Relaxed surfaces of SrTh3CN3 (I4/mmm)

Miller indices refer to the conventional cell with roughly a = 3.7 Å, c = 44.0 Å. A slab's termination, or an adsorbate's site, needn't be the most stable one. Unless it was free, the lattice is the bulk crystal's, which may come from another functional.

A (001) slab (2 C, 6 N, 2 Sr and 6 Th atoms), relaxed in RPBE with the first 12 atoms held:
16
Lattice="3.7011 0 0 0 3.7011 0 0 0 34.4739" pbc="T T F"
N 0 0 6.589
Th 1.851 1.851 6.645
N 1.851 1.851 9.057
Th 0 0 9.17
N 0 0 11.735
Th 1.851 1.851 11.719
Th 0 0 14.299
N 1.851 1.851 14.282
N 0 0 16.912
Th 1.851 1.851 16.868
Th 0 0 19.357
N 1.851 1.851 19.458
C 0 0 22.134
Sr 1.851 1.851 22.091
C 0 0 23.445
Sr 1.851 1.851 25.44

A (001) slab with H added as an adsorbate (4 C, 1 H, 12 N, 4 Sr and 12 Th atoms), relaxed in RPBE with the first 24 atoms held:
33
Lattice="3.7011 3.7011 0 -3.7011 3.7011 0 0 0 34.4739" pbc="T T F"
Sr -1.851 1.851 6.586
Sr 1.851 1.851 6.586
C 0 0 8.533
C 0 3.701 8.533
C 0 0 9.844
C 0 3.701 9.844
Sr -1.851 1.851 9.942
Sr 1.851 1.851 9.942
N -1.851 1.851 12.516
N 1.851 1.851 12.516
Th 0 0 12.616
Th 0 3.701 12.616
N 0 0 15.062
Th -1.851 1.851 15.106
Th 1.851 1.851 15.106
N 0 3.701 15.062
Th 0 0 17.675
N -1.851 1.851 17.692
N 1.851 1.851 17.692
Th 0 3.701 17.675
N 0 0 20.238
N 0 3.701 20.238
Th -1.851 1.851 20.255
Th 1.851 1.851 20.255
Th 0 0.005 22.823
Th 0 3.696 22.823
N -1.846 5.552 23.01
N 1.846 5.552 23.01
N 0 3.954 25.242
N 0 7.149 25.242
Th -1.846 1.851 25.434
Th 1.846 1.851 25.434
H 0 1.851 26.981
